Relaxed structures: R-3m RbPrSe2(0001) on F-43m InP(111)A

4 cells of RbPrSe2(0001) on 4 of InP(111)A, with [11-20] along [10-1]; the film is strained by −4.9% and −4.9% in the plane and +4.0% along its normal. The learned potential PET-MAD placed the film on the substrate, for up to three pairs of terminations. DFT then relaxed up to 6 Å on each side of the interface, with the rest of the substrate held and the rest of the film rigid, and the same atoms of each slab alone.

The interface (28 In, 28 P, 12 Pr, 12 Rb and 24 Se atoms), relaxed in r2SCAN+rVV10:
104
Lattice="8.3241 0 0 4.162 7.2089 0 0 0 64" pbc="T T F"
In 2.091 1.187 7.659
P 10.403 6.005 8.737
P 8.444 2.329 8.946
P 4.055 2.339 8.954
P 6.247 6.134 8.958
In 6.249 3.601 9.47
In 10.407 3.769 9.88
In 8.472 7.127 9.885
In 12.339 7.119 9.881
P 6.243 3.603 12.165
P 2.084 3.61 12.41
P 4.159 7.205 12.409
P 8.328 7.207 12.411
In 2.081 1.202 13.178
In 6.243 1.202 13.178
In 4.162 4.806 13.178
In 8.324 4.806 13.178
P 2.081 1.202 15.727
P 6.243 1.202 15.727
P 4.162 4.806 15.727
P 8.324 4.806 15.727
In 4.162 2.403 16.577
In 8.324 2.403 16.577
In 6.243 6.007 16.577
In 10.405 6.007 16.577
P 4.162 2.403 19.125
P 8.324 2.403 19.125
P 6.243 6.007 19.125
P 10.405 6.007 19.125
In 0 0 19.975
In 4.162 0 19.975
In 2.081 3.604 19.975
In 6.243 3.604 19.975
P 0 0 22.524
P 4.162 0 22.524
P 2.081 3.604 22.524
P 6.243 3.604 22.524
In 2.081 1.202 23.373
In 6.243 1.202 23.373
In 4.162 4.806 23.373
In 8.324 4.806 23.373
P 2.082 1.211 25.94
P 6.264 1.213 25.941
P 4.174 4.791 25.923
P 8.339 4.801 25.951
In 4.171 2.397 26.789
In 6.233 6.011 26.78
In 10.442 6.014 26.787
In 8.334 2.393 26.868
P 4.17 2.391 29.427
P 5.981 6.183 29.358
P 10.727 6.202 29.366
In 8.35 6.972 29.433
P 8.334 2.219 29.471
In 6.369 3.753 29.655
In 10.3 3.765 29.659
Rb 2.013 0.899 32.198
Rb 6.405 0.896 32.203
Se 2.119 3.401 34.211
Se 6.312 3.402 34.228
Se 8.374 6.936 34.263
Se 4.213 6.919 34.355
Pr 4.214 2.184 35.922
Pr 8.379 2.18 35.974
Pr 6.306 5.75 36.011
Pr 10.448 5.748 36.006
Se 2.15 0.976 37.693
Se 6.283 0.975 37.69
Se 4.215 4.55 37.713
Se 8.38 4.556 37.737
Rb 2.135 3.365 40.09
Rb 6.297 3.365 40.09
Rb 4.216 6.969 40.09
Rb 8.378 6.969 40.09
Se 4.215 2.163 42.486
Se 8.377 2.163 42.486
Se 6.296 5.767 42.486
Se 10.458 5.767 42.486
Pr 2.135 0.962 44.211
Pr 6.297 0.962 44.211
Pr 4.216 4.566 44.211
Pr 8.378 4.566 44.211
Se 2.136 3.366 45.938
Se 6.298 3.366 45.938
Se 4.217 6.97 45.938
Se 8.379 6.97 45.938
Rb 4.216 2.163 48.332
Rb 8.378 2.163 48.332
Rb 6.297 5.768 48.332
Rb 10.46 5.768 48.332
Se 2.134 0.961 50.728
Se 6.296 0.961 50.728
Se 4.215 4.566 50.728
Se 8.377 4.566 50.728
Pr 2.132 3.377 52.469
Pr 6.294 3.377 52.469
Pr 4.214 6.955 52.47
Pr 8.376 6.955 52.47
Se 4.216 2.181 54.21
Se 8.378 2.181 54.21
Se 6.299 5.751 54.2
Se 10.461 5.751 54.2
Rb 2.137 0.946 56.306
Rb 6.299 0.946 56.306

The strained slab of R-3m RbPrSe2(0001) alone (12 Pr, 12 Rb and 24 Se atoms), relaxed in r2SCAN+rVV10:
48
Lattice="8.3241 0 0 4.162 7.2089 0 0 0 38.4" pbc="T T F"
Rb 2.148 0.984 7.188
Rb 6.31 0.984 7.188
Se 2.146 3.393 9.236
Se 6.308 3.393 9.236
Se 4.228 6.956 9.231
Se 8.39 6.956 9.231
Pr 4.229 2.187 10.954
Pr 8.391 2.187 10.954
Pr 6.311 5.76 10.959
Pr 10.473 5.76 10.959
Se 2.149 0.965 12.669
Se 6.311 0.965 12.669
Se 4.231 4.581 12.676
Se 8.393 4.581 12.676
Rb 2.15 3.371 15.066
Rb 6.312 3.371 15.066
Rb 4.231 6.975 15.066
Rb 8.393 6.975 15.066
Se 4.229 2.169 17.463
Se 8.391 2.169 17.463
Se 6.31 5.773 17.463
Se 10.472 5.773 17.463
Pr 2.149 0.968 19.188
Pr 6.311 0.968 19.188
Pr 4.23 4.572 19.188
Pr 8.392 4.572 19.188
Se 2.151 3.372 20.915
Se 6.313 3.372 20.915
Se 4.232 6.976 20.915
Se 8.394 6.976 20.915
Rb 4.231 2.169 23.309
Rb 8.393 2.169 23.309
Rb 6.312 5.774 23.309
Rb 10.474 5.774 23.309
Se 2.148 0.968 25.705
Se 6.31 0.968 25.705
Se 4.229 4.572 25.705
Se 8.391 4.572 25.705
Pr 2.147 3.383 27.446
Pr 6.309 3.383 27.446
Pr 4.229 6.962 27.447
Pr 8.391 6.962 27.447
Se 4.23 2.188 29.187
Se 8.393 2.188 29.187
Se 6.314 5.757 29.177
Se 10.476 5.757 29.177
Rb 2.152 0.952 31.282
Rb 6.314 0.952 31.282

The interface (28 In, 28 P, 12 Pr, 12 Rb and 24 Se atoms), relaxed in r2SCAN+rVV10:
104
Lattice="8.3241 0 0 4.162 7.2089 0 0 0 64" pbc="T T F"
P 4.209 2.432 6.843
P 8.28 2.431 6.84
P 6.242 5.951 6.839
In 0.385 0.223 7.94
In 3.786 0.215 7.933
In 2.081 3.165 7.939
In 6.245 3.604 7.915
P 10.407 3.626 10.45
P 8.344 7.197 10.449
P 6.245 3.603 10.477
P 12.468 7.197 10.45
In 2.082 1.201 11.315
In 6.243 1.217 11.3
In 4.178 4.798 11.3
In 8.311 4.798 11.3
P 2.081 1.202 13.856
P 6.243 1.202 13.856
P 4.162 4.806 13.856
P 8.324 4.806 13.856
In 4.162 2.403 14.706
In 8.324 2.403 14.706
In 6.243 6.007 14.706
In 10.405 6.007 14.706
P 4.162 2.403 17.254
P 8.324 2.403 17.254
P 6.243 6.007 17.254
P 10.405 6.007 17.254
In 0 0 18.104
In 4.162 0 18.104
In 2.081 3.604 18.104
In 6.243 3.604 18.104
P 0 0 20.652
P 4.162 0 20.652
P 2.081 3.604 20.652
P 6.243 3.604 20.652
In 2.081 1.202 21.502
In 6.243 1.202 21.502
In 4.162 4.806 21.502
In 8.324 4.806 21.502
P 2.081 1.202 24.051
P 6.243 1.202 24.051
P 4.162 4.806 24.051
P 8.324 4.806 24.051
In 4.161 2.398 24.82
In 6.247 6.01 24.814
In 10.4 6.009 24.823
In 8.325 2.403 25.14
P 6.204 5.987 27.347
P 4.171 2.425 27.358
P 10.431 6.005 27.362
In 8.311 7.2 27.611
P 8.331 2.404 27.967
In 2.291 3.721 28.525
In 6.048 3.715 28.538
In 4.164 6.984 28.553
P 4.165 4.809 30.118
Rb 6.228 5.008 32.961
Rb 10.47 5.007 32.967
Se 8.35 6.234 35.14
Se 2.107 2.611 35.16
Se 6.264 2.612 35.158
Se 4.189 6.237 35.164
Pr 6.268 0.231 36.849
Pr 8.35 3.811 36.85
Pr 2.111 0.231 36.851
Pr 4.188 3.811 36.861
Se 4.189 1.413 38.599
Se 8.351 1.415 38.593
Se 6.273 5.032 38.593
Se 10.429 5.032 38.592
Rb 2.108 2.622 40.971
Rb 6.27 2.622 40.971
Rb 4.189 6.226 40.971
Rb 8.351 6.226 40.971
Se 2.106 0.219 43.367
Se 6.268 0.219 43.367
Se 4.187 3.824 43.367
Se 8.349 3.824 43.367
Pr 4.188 1.42 45.092
Pr 8.35 1.42 45.092
Pr 6.269 5.025 45.092
Pr 10.431 5.025 45.092
Se 2.109 2.621 46.819
Se 6.271 2.621 46.819
Se 4.19 6.225 46.819
Se 8.352 6.225 46.819
Rb 2.108 0.219 49.213
Rb 6.27 0.219 49.213
Rb 4.189 3.823 49.213
Rb 8.351 3.823 49.213
Se 4.187 1.421 51.609
Se 8.349 1.421 51.609
Se 6.268 5.025 51.609
Se 10.43 5.025 51.609
Pr 2.105 2.609 53.35
Pr 6.267 2.609 53.35
Pr 4.187 6.24 53.351
Pr 8.349 6.24 53.351
Se 2.11 0.236 55.081
Se 6.272 0.236 55.081
Se 4.188 3.805 55.091
Se 8.35 3.805 55.091
Rb 6.272 5.041 57.187
Rb 10.434 5.041 57.187
